Relaxed structures from a DFT study of As on Ga's site at the As core of the 90° Shockley partial in GaAs (F-43m)

They can include metastable forms and reference structures, such as a clean host or a free molecule. Learned potentials proposed many of the starting structures, and made any amorphous part.

The defect in the dipole's cell (As289Ga287, charge -3, net moment 1 μB), relaxed in r2SCAN:
576
Lattice="19.6274 -19.6999 0.0151 21.968 19.6999 -0.0305 0 0 16.0337" pbc="T T T"
As 20.434 -16.833 0.025
Ga 22.719 -15.997 0.021
As 15.653 -13.58 0.015
As 22.626 -13.536 0.012
Ga 17.974 -12.74 0.014
As 10.972 -10.298 0.015
As 17.958 -10.275 0.011
Ga 20.279 -9.448 0.007
As 20.322 -6.989 0.007
Ga 15.697 -6.16 0.002
Ga 22.642 -6.156 0.001
Ga 8.602 -6.126 0.018
Ga 29.544 -6.135 0.003
As 36.267 -3.816 0.009
As 8.513 -3.667 0.021
As 15.827 -3.699 -0.003
As 22.761 -3.7 0.001
As 29.663 -3.678 0.015
Ga 3.828 -2.87 0.025
Ga 18.186 -2.881 0.002
As 38.294 -0.461 0.001
As 18.518 -0.435 0.002
As 35.406 2.71 0.021
As 21.125 2.862 -0.003
As 28.077 2.861 -0.004
As 14.353 3.001 -0.009
Ga 37.7 3.65 -0.007
Ga 23.455 3.701 -0.003
Ga 16.636 3.751 -0.002
As 30.571 6.07 0.003
As 16.708 6.184 -0.001
As 23.574 6.157 -0.004
Ga 32.919 6.893 -0.011
Ga 19.004 6.987 -0.004
Ga 25.904 6.976 0
As 19.028 9.43 0
As 25.946 9.436 -0.004
Ga 14.435 10.23 0.008
Ga 21.325 10.258 -0.005
Ga 28.274 10.254 0.001
As 14.416 12.661 0.032
As 21.295 12.707 -0.003
As 28.252 12.72 -0.008
Ga 16.71 13.464 -0.001
Ga 23.594 13.537 -0.007
As 23.498 15.989 -0.007
Ga 18.88 16.783 0.002
As 3.491 -0.417 0.099
Ga 1.157 0.41 0.056
Ga 7.919 0.398 0.061
Ga 30.488 3.57 0.052
Ga 31.987 -2.845 0.15
Ga 13.883 0.619 0.273
As 32.642 -0.463 0.548
Ga 11.641 0.612 1.308
Ga 12.18 -6.067 1.944
As 12.244 -3.58 1.855
As 34.806 -0.64 1.908
As 28.762 -0.451 1.924
As 10.963 2.935 1.897
Ga 8.703 7.027 1.944
As 16.968 -16.844 2.021
Ga 19.267 -16.004 2.025
As 19.16 -13.547 2.016
As 26.046 -13.499 1.991
Ga 14.452 -12.78 2.019
Ga 21.465 -12.723 2.013
As 14.459 -10.288 2.011
As 21.438 -10.266 2.009
As 28.312 -10.242 1.985
Ga 16.791 -9.453 2.017
Ga 30.622 -9.48 1.992
Ga 9.818 -9.415 2.022
Ga 23.741 -9.43 2.007
As 30.622 -7.056 1.994
As 16.837 -6.981 2.021
As 23.776 -6.979 2.003
As 9.833 -6.916 2.015
Ga 19.174 -6.165 2.013
Ga 26.085 -6.16 1.995
As 5.043 -3.673 2.034
As 19.301 -3.704 2.02
As 26.181 -3.709 1.989
Ga 35.17 -3.036 2.043
Ga 21.639 -2.868 2.005
Ga 28.49 -2.901 1.985
Ga 14.684 -2.819 1.982
As 21.916 -0.416 2.011
Ga 17.49 0.403 2.033
Ga 24.252 0.428 1.986
Ga 39.319 0.403 2.011
As 4.24 2.871 2.01
As 17.705 2.861 2.003
As 24.595 2.874 2.004
Ga 34.12 3.511 1.994
Ga 20.008 3.692 2.006
Ga 26.964 3.685 2.023
Ga 6.491 3.759 1.966
Ga 13.205 3.826 1.968
As 34.088 6.031 1.993
As 20.123 6.146 2.002
As 13.266 6.244 1.996
As 27.068 6.15 2.005
Ga 29.428 6.929 2.019
Ga 15.572 6.99 2.002
Ga 22.432 6.982 2.003
As 15.584 9.422 2.009
As 22.475 9.438 2.002
As 29.459 9.421 2.002
Ga 17.879 10.234 2.008
Ga 24.789 10.27 2.001
As 17.849 12.671 2.013
As 24.771 12.728 2
Ga 20.13 13.515 2.004
Ga 27.088 13.566 2.001
As 20.037 15.961 2.005
Ga 22.308 16.808 1.997
As 22.009 19.265 2.012
Ga 32.913 -6.265 2.076
Ga 7.36 -2.795 2.07
As 15.202 -0.406 2.062
Ga 4.677 0.424 2.083
As 31.668 2.731 2.065
As 32.897 -3.849 2.162
As 7.057 -0.339 2.212
Ga 31.104 0.276 2.272
As 11.753 -0.365 3.635
Ga 11.196 -2.757 3.916
Ga 27.672 0.381 3.919
Ga 35.792 0.367 3.939
Ga 9.854 3.809 3.928
As 9.844 6.241 3.941
As 20.434 -16.833 4.031
Ga 22.723 -16 4.03
As 15.67 -13.563 4.02
As 22.614 -13.548 4.019
Ga 17.988 -12.735 4.02
Ga 24.904 -12.719 4.01
As 10.981 -10.281 4.023
As 17.968 -10.272 4.016
As 24.866 -10.273 4.008
Ga 27.162 -9.467 3.996
Ga 13.302 -9.407 4.006
Ga 20.286 -9.449 4.013
As 20.329 -6.991 4.012
As 27.165 -7.036 4.001
As 13.325 -6.914 3.985
Ga 29.477 -6.31 3.997
Ga 22.644 -6.156 4.006
Ga 15.68 -6.122 4.024
Ga 8.682 -6.014 4.027
As 29.471 -3.902 3.978
As 15.776 -3.653 4.034
As 22.765 -3.702 4.002
As 8.712 -3.503 4.035
Ga 3.804 -2.879 4.028
Ga 18.157 -2.86 4.023
Ga 25.083 -2.872 3.992
As 3.472 -0.423 4.033
As 25.347 -0.421 3.984
As 38.166 -0.444 3.974
Ga 1.151 0.412 4.025
Ga 14.048 0.394 4.049
Ga 20.832 0.414 4.043
As 28.135 2.823 4.015
As 35.413 2.818 3.992
As 14.275 2.87 3.957
As 21.132 2.865 4.01
As 7.572 3 3.996
Ga 16.571 3.68 4
Ga 23.461 3.704 4.007
Ga 37.736 3.671 3.987
As 16.676 6.134 4.004
As 30.587 6.087 4.042
As 23.586 6.165 4.004
Ga 32.936 6.918 4
Ga 12.135 7.03 3.999
Ga 18.978 6.955 4.006
Ga 25.917 6.995 4.004
As 19.015 9.404 4.008
As 12.131 9.454 4.001
As 25.969 9.462 4.001
Ga 14.445 10.205 4.021
Ga 21.312 10.245 4.006
Ga 28.303 10.297 3.999
As 14.433 12.625 4.044
As 21.286 12.697 4.007
As 28.314 12.782 3.997
Ga 16.708 13.47 4.028
Ga 23.583 13.53 4.002
As 23.481 15.981 4.001
Ga 18.88 16.802 4.004
As 36.272 -3.796 4.063
As 18.493 -0.414 4.087
Ga 30.57 3.591 4.065
Ga 31.706 -3.041 4.153
Ga 8.084 0.613 4.297
As 31.159 -0.645 4.584
Ga 10.318 0.605 5.334
As 28.891 -0.614 5.777
As 10.938 2.931 5.91
As 16.952 -16.843 6.034
Ga 19.258 -16.012 6.035
As 19.154 -13.552 6.03
As 26.04 -13.501 6.029
Ga 14.499 -12.726 6.024
Ga 21.46 -12.731 6.026
As 14.483 -10.252 6.009
As 21.429 -10.273 6.022
As 28.309 -10.254 6.001
Ga 30.613 -9.467 6.023
Ga 9.822 -9.409 6.028
Ga 16.812 -9.438 6.02
Ga 23.731 -9.443 6.012
As 16.856 -6.976 6.014
As 23.759 -6.994 6.013
As 30.608 -7.045 6.026
As 9.834 -6.914 6.03
Ga 19.19 -6.161 6.017
Ga 26.067 -6.193 6.008
Ga 12.179 -6.065 6.011
As 5.018 -3.702 6.021
As 19.319 -3.706 6.012
As 26.137 -3.749 6.004
As 12.233 -3.575 6.008
Ga 28.443 -3.012 5.973
Ga 21.658 -2.871 6.012
Ga 35.085 -2.93 6.022
Ga 7.321 -2.816 6.02
As 34.822 -0.47 5.967
As 21.973 -0.424 6.02
Ga 24.295 0.428 6.003
Ga 39.284 0.4 5.988
As 4.231 2.875 6.024
As 17.678 2.86 6.013
As 24.607 2.877 6.005
Ga 13.226 3.724 5.972
Ga 19.995 3.681 6.007
Ga 26.972 3.691 5.99
Ga 34.234 3.652 6.026
Ga 6.492 3.758 6.025
As 20.116 6.139 6.009
As 34.15 6.127 6.007
As 13.252 6.173 5.991
As 27.071 6.158 6.003
Ga 8.705 7.011 5.964
Ga 15.554 6.961 6.01
Ga 22.426 6.974 6.004
Ga 29.419 6.971 6.017
As 15.579 9.397 6.022
As 22.471 9.43 6.007
As 29.456 9.45 6.008
Ga 17.875 10.218 6.014
Ga 24.784 10.261 6.003
As 17.854 12.657 6.021
As 24.762 12.716 6.003
Ga 20.129 13.523 6.009
Ga 27.076 13.545 5.996
As 20.039 15.975 6.009
Ga 22.312 16.819 6.006
As 22.015 19.278 6.001
Ga 32.913 -6.283 6.056
As 32.872 -3.866 6.101
Ga 14.64 -2.788 6.062
As 6.769 -0.404 6.1
Ga 4.49 0.412 6.069
Ga 17.305 0.414 6.082
As 31.895 2.813 6.065
As 14.916 -0.335 6.205
Ga 32.52 0.403 6.272
As 10.21 -0.39 7.639
Ga 10.823 -2.78 7.917
As 25.482 -0.419 7.947
Ga 27.884 0.407 7.896
Ga 9.868 3.781 7.931
As 20.425 -16.835 8.044
Ga 22.713 -16.002 8.039
As 15.669 -13.559 8.035
As 22.616 -13.544 8.032
Ga 17.986 -12.73 8.037
Ga 24.897 -12.68 8.021
As 10.983 -10.272 8.038
As 17.966 -10.265 8.031
As 24.873 -10.239 8.019
Ga 13.314 -9.434 8.019
Ga 20.285 -9.443 8.028
Ga 27.176 -9.434 8.005
As 13.358 -6.956 7.995
As 20.328 -6.983 8.027
As 27.195 -6.995 8.015
Ga 15.705 -6.151 8.022
Ga 22.647 -6.154 8.023
Ga 29.499 -6.205 8.03
Ga 8.605 -6.125 8.037
As 29.54 -3.772 8.013
As 36.243 -3.78 8.01
As 8.516 -3.666 8.04
As 15.834 -3.692 8.017
As 22.772 -3.696 8.021
Ga 3.83 -2.869 8.04
Ga 18.195 -2.877 8.023
Ga 25.098 -2.861 8.012
As 18.526 -0.431 8.021
As 38.222 -0.446 8.003
Ga 35.874 0.319 8.028
Ga 20.85 0.411 8.008
As 35.424 2.787 8.026
As 7.628 2.881 8.005
As 21.126 2.862 8.011
As 28.175 2.856 7.963
As 14.35 3.003 8.01
Ga 30.593 3.62 8.023
Ga 23.456 3.7 8.001
Ga 37.729 3.672 8.022
Ga 16.632 3.753 8.018
As 30.593 6.109 8.006
As 9.838 6.215 7.965
As 16.705 6.186 8.02
As 23.575 6.157 8.008
Ga 32.942 6.929 8.016
Ga 12.134 7.002 7.995
Ga 19.001 6.986 8.014
Ga 25.905 6.98 8.002
As 12.131 9.432 8.006
As 19.029 9.427 8.018
As 25.947 9.44 8.008
Ga 14.438 10.21 8.025
Ga 21.325 10.261 8.011
Ga 28.274 10.262 8.014
As 14.418 12.636 8.048
As 21.295 12.71 8.012
As 28.254 12.726 8.009
Ga 16.695 13.484 8.008
Ga 23.594 13.541 8.009
As 23.5 15.993 8.008
Ga 18.863 16.798 8.005
Ga 31.841 -3.007 8.127
As 3.48 -0.417 8.11
Ga 1.14 0.408 8.062
Ga 7.921 0.398 8.08
Ga 13.88 0.621 8.293
As 32.288 -0.652 8.407
Ga 11.64 0.613 9.329
As 12.245 -3.579 9.874
As 10.963 2.935 9.917
Ga 19.261 -16.007 10.049
As 19.158 -13.549 10.04
As 26.046 -13.497 10.01
Ga 14.453 -12.781 10.041
Ga 21.463 -12.723 10.035
As 14.462 -10.288 10.031
As 21.438 -10.265 10.031
As 28.31 -10.238 10.008
Ga 16.794 -9.452 10.037
Ga 30.616 -9.463 10.024
Ga 9.821 -9.412 10.047
Ga 23.741 -9.428 10.029
As 16.841 -6.979 10.041
As 23.778 -6.977 10.027
As 30.616 -7.037 10.032
As 9.835 -6.914 10.037
Ga 19.179 -6.162 10.034
Ga 26.087 -6.156 10.021
Ga 12.182 -6.065 9.965
As 19.312 -3.701 10.039
As 26.188 -3.704 10.02
Ga 21.654 -2.865 10.026
Ga 28.501 -2.903 10.025
Ga 35.146 -2.947 10.025
Ga 14.685 -2.819 10
As 34.734 -0.555 9.979
As 28.764 -0.453 9.974
As 21.963 -0.416 10.012
Ga 17.491 0.404 10.049
Ga 24.324 0.418 9.965
Ga 39.291 0.396 10.021
As 4.239 2.872 10.027
As 17.706 2.863 10.02
As 24.61 2.871 9.993
Ga 34.134 3.499 10.035
Ga 20.01 3.692 10.019
Ga 26.975 3.681 9.971
Ga 6.489 3.76 9.984
Ga 13.204 3.827 9.988
As 34.093 6.025 10.015
As 20.124 6.146 10.018
As 27.073 6.149 9.996
As 13.266 6.246 10.018
Ga 29.427 6.947 10.017
Ga 8.702 7.03 9.967
Ga 15.572 6.994 10.025
Ga 22.433 6.982 10.014
As 15.582 9.426 10.034
As 22.476 9.438 10.016
As 29.459 9.433 10.014
Ga 17.875 10.242 10.018
Ga 24.789 10.269 10.014
As 17.843 12.68 10.016
As 24.771 12.729 10.015
Ga 20.125 13.52 10.013
Ga 27.088 13.566 10.019
As 20.029 15.966 10.006
Ga 22.3 16.809 10.006
As 21.991 19.265 10.015
As 16.962 -16.847 10.051
Ga 32.918 -6.275 10.084
As 32.909 -3.872 10.126
As 5.042 -3.673 10.051
Ga 7.359 -2.795 10.088
As 15.203 -0.406 10.079
Ga 4.671 0.423 10.095
As 31.668 2.761 10.05
As 7.054 -0.338 10.227
Ga 31.058 0.338 10.193
As 11.753 -0.366 11.653
Ga 11.194 -2.757 11.933
Ga 27.669 0.449 11.936
Ga 9.854 3.813 11.947
As 20.436 -16.831 12.05
Ga 22.725 -15.994 12.048
As 15.654 -13.59 12.042
As 22.622 -13.539 12.038
Ga 17.974 -12.746 12.043
Ga 24.913 -12.701 12.029
As 10.977 -10.301 12.046
As 17.963 -10.281 12.036
As 24.886 -10.248 12.028
Ga 20.283 -9.451 12.035
Ga 13.295 -9.421 12.028
Ga 27.184 -9.42 12.017
As 20.332 -6.992 12.032
As 27.209 -6.977 12.024
As 13.323 -6.924 12.005
Ga 22.649 -6.152 12.03
Ga 29.516 -6.181 12.032
Ga 15.676 -6.128 12.042
Ga 8.68 -6.014 12.046
As 36.267 -3.784 12.035
As 22.78 -3.698 12.028
As 29.591 -3.742 12.027
Ga 3.797 -2.88 12.042
Ga 18.157 -2.862 12.037
Ga 25.105 -2.865 12.027
As 38.218 -0.457 12.019
As 3.467 -0.423 12.043
As 25.36 -0.412 12.008
Ga 1.146 0.411 12.03
Ga 20.848 0.411 12.039
As 35.4 2.721 12.019
As 14.277 2.869 11.974
As 21.139 2.863 12.018
As 28.081 2.875 12.004
As 7.573 3.002 12.013
Ga 30.485 3.616 12.02
Ga 37.702 3.64 12.022
Ga 16.573 3.683 12.017
Ga 23.471 3.699 12.006
As 16.678 6.137 12.024
As 30.568 6.1 12.04
As 9.846 6.245 11.961
As 23.589 6.16 12.012
Ga 32.928 6.89 12.022
Ga 12.136 7.037 12.019
Ga 18.979 6.96 12.02
Ga 25.92 6.986 12.006
As 19.014 9.409 12.019
As 12.134 9.462 12.023
As 25.969 9.456 12.013
Ga 14.443 10.227 12.045
Ga 21.312 10.247 12.019
Ga 28.303 10.294 12.017
As 21.282 12.698 12.018
As 28.313 12.779 12.016
Ga 16.705 13.491 12.026
Ga 23.579 13.529 12.016
As 23.474 15.981 12.013
Ga 18.882 16.796 12.015
As 15.776 -3.658 12.051
As 8.709 -3.503 12.053
Ga 31.868 -2.879 12.114
As 32.283 -0.457 12.109
As 18.503 -0.416 12.094
Ga 35.826 0.243 12.053
Ga 14.049 0.393 12.065
As 14.429 12.649 12.071
Ga 8.082 0.614 12.312
Ga 10.316 0.606 13.35
As 28.755 -0.4 13.946
As 10.939 2.931 13.926
As 19.157 -13.553 14.047
As 26.046 -13.493 14.045
Ga 14.438 -12.806 14.041
Ga 21.464 -12.723 14.043
As 14.452 -10.308 14.026
As 21.441 -10.263 14.039
As 28.318 -10.235 14.017
Ga 16.786 -9.47 14.036
Ga 9.818 -9.419 14.045
Ga 23.746 -9.421 14.029
Ga 30.617 -9.438 14.036
As 16.841 -6.999 14.03
As 23.788 -6.967 14.033
As 30.626 -7.008 14.04
As 9.831 -6.921 14.047
Ga 19.177 -6.174 14.032
Ga 12.176 -6.07 14.026
Ga 26.1 -6.139 14.03
As 5.013 -3.703 14.037
As 19.309 -3.715 14.027
As 26.217 -3.684 14.035
As 12.231 -3.579 14.024
Ga 21.648 -2.877 14.026
Ga 28.547 -2.884 14.035
Ga 35.183 -2.898 14.043
Ga 7.316 -2.816 14.036
As 21.955 -0.427 14.032
Ga 24.268 0.433 14.013
Ga 39.333 0.388 14.012
As 31.622 2.7 14.044
As 4.234 2.878 14.04
As 17.685 2.858 14.027
As 24.589 2.879 14.022
Ga 34.16 3.433 14.037
Ga 13.229 3.723 13.987
Ga 20.004 3.681 14.02
Ga 26.942 3.705 14.019
Ga 6.495 3.764 14.041
As 34.072 5.981 14.026
As 20.119 6.139 14.023
As 13.255 6.172 14.005
As 27.06 6.165 14.022
Ga 8.709 7.024 13.98
Ga 15.554 6.969 14.028
Ga 22.432 6.971 14.018
Ga 29.413 6.956 14.039
As 15.578 9.407 14.042
As 22.471 9.428 14.021
As 29.452 9.438 14.028
Ga 17.875 10.225 14.026
Ga 24.785 10.254 14.019
As 17.851 12.662 14.025
As 24.759 12.712 14.018
Ga 20.129 13.518 14.026
Ga 27.073 13.542 14.014
As 20.037 15.965 14.024
Ga 22.309 16.814 14.024
As 22.051 19.276 14.026
As 16.953 -16.858 14.056
Ga 19.254 -16.013 14.053
Ga 32.916 -6.207 14.081
As 32.928 -3.789 14.121
Ga 14.638 -2.791 14.076
As 34.734 -0.528 14.06
As 6.765 -0.404 14.115
Ga 4.486 0.413 14.082
Ga 17.312 0.413 14.091
As 14.92 -0.338 14.218
As 31.183 0.196 14.187
As 10.208 -0.391 15.654
Ga 10.821 -2.781 15.931
Ga 9.869 3.781 15.945
Ga 24.906 -12.666 16.036
As 24.89 -10.221 16.034
Ga 13.302 -9.452 16.03
Ga 27.195 -9.403 16.02
As 13.351 -6.97 16.008
As 27.234 -6.954 16.03
Ga 25.083 -2.863 16.024
As 25.361 -0.412 16.013
Ga 35.952 0.246 15.97
Ga 20.837 0.413 16.022
Ga 27.691 0.429 15.98
As 7.629 2.882 16.02
As 9.84 6.216 15.978
Ga 12.137 7.001 16.004
As 12.136 9.431 16.009
